Relaxed structures: Ca4N2HCl

In Ca4N2HCl, every Cl atom was replaced by Br or I. Each began in the structure of Ca4N2HCl, and the atoms and the lattice relaxed within its symmetry.

Ca4N2HCl (R-3m), relaxed in optB88-vdW (VASP):
{"group": "R-3m", "cell": {"a": 3.592, "c": 37.023}, "sites": [["Ca", "6c", 0, 0, 0.1109], ["Ca", "6c", 0, 0, 0.3775], ["Cl", "3b", 0, 0, 0.5], ["H", "3a", 0, 0, 0], ["N", "6c", 0, 0, 0.2558]]}

Ca4N2HCl (R-3m), relaxed in r2SCAN+SOC (our DFT code):
{"group": "R-3m", "cell": {"a": 3.605, "c": 37.19}, "sites": [["Ca", "6c", 0, 0, 0.1108], ["Ca", "6c", 0, 0, 0.378], ["Cl", "3b", 0, 0, 0.5], ["H", "3a", 0, 0, 0], ["N", "6c", 0, 0, 0.2555]]}

Ca4N2HCl (R-3m), relaxed in LDA (CP2K):
{"group": "R-3m", "cell": {"a": 3.544, "c": 36.245}, "sites": [["Ca", "6c", 0, 0, 0.1111], ["Ca", "6c", 0, 0, 0.3767], ["Cl", "3b", 0, 0, 0.5], ["H", "3a", 0, 0, 0], ["N", "6c", 0, 0, 0.2561]]}

Ca4N2HBr (R-3m), relaxed in r2SCAN+SOC (our DFT code):
{"group": "R-3m", "cell": {"a": 3.636, "c": 38.03}, "sites": [["Br", "3b", 0, 0, 0.5], ["Ca", "6c", 0, 0, 0.1079], ["Ca", "6c", 0, 0, 0.3768], ["H", "3a", 0, 0, 0], ["N", "6c", 0, 0, 0.2576]]}

Ca4N2HI (R-3m), relaxed in optB88-vdW (VASP):
{"group": "R-3m", "cell": {"a": 3.685, "c": 38.972}, "sites": [["Ca", "6c", 0, 0, 0.1036], ["Ca", "6c", 0, 0, 0.3746], ["H", "3a", 0, 0, 0], ["I", "3b", 0, 0, 0.5], ["N", "6c", 0, 0, 0.2609]]}

Ca4N2HI (R-3m), relaxed in r2SCAN+SOC (our DFT code):
{"group": "R-3m", "cell": {"a": 3.698, "c": 39.174}, "sites": [["Ca", "6c", 0, 0, 0.1036], ["Ca", "6c", 0, 0, 0.3751], ["H", "3a", 0, 0, 0], ["I", "3b", 0, 0, 0.5], ["N", "6c", 0, 0, 0.2606]]}

Ca4N2HI (R-3m), relaxed in LDA (CP2K):
{"group": "R-3m", "cell": {"a": 3.636, "c": 38.049}, "sites": [["Ca", "6c", 0, 0, 0.1039], ["Ca", "6c", 0, 0, 0.3739], ["H", "3a", 0, 0, 0], ["I", "3b", 0, 0, 0.5], ["N", "6c", 0, 0, 0.2612]]}
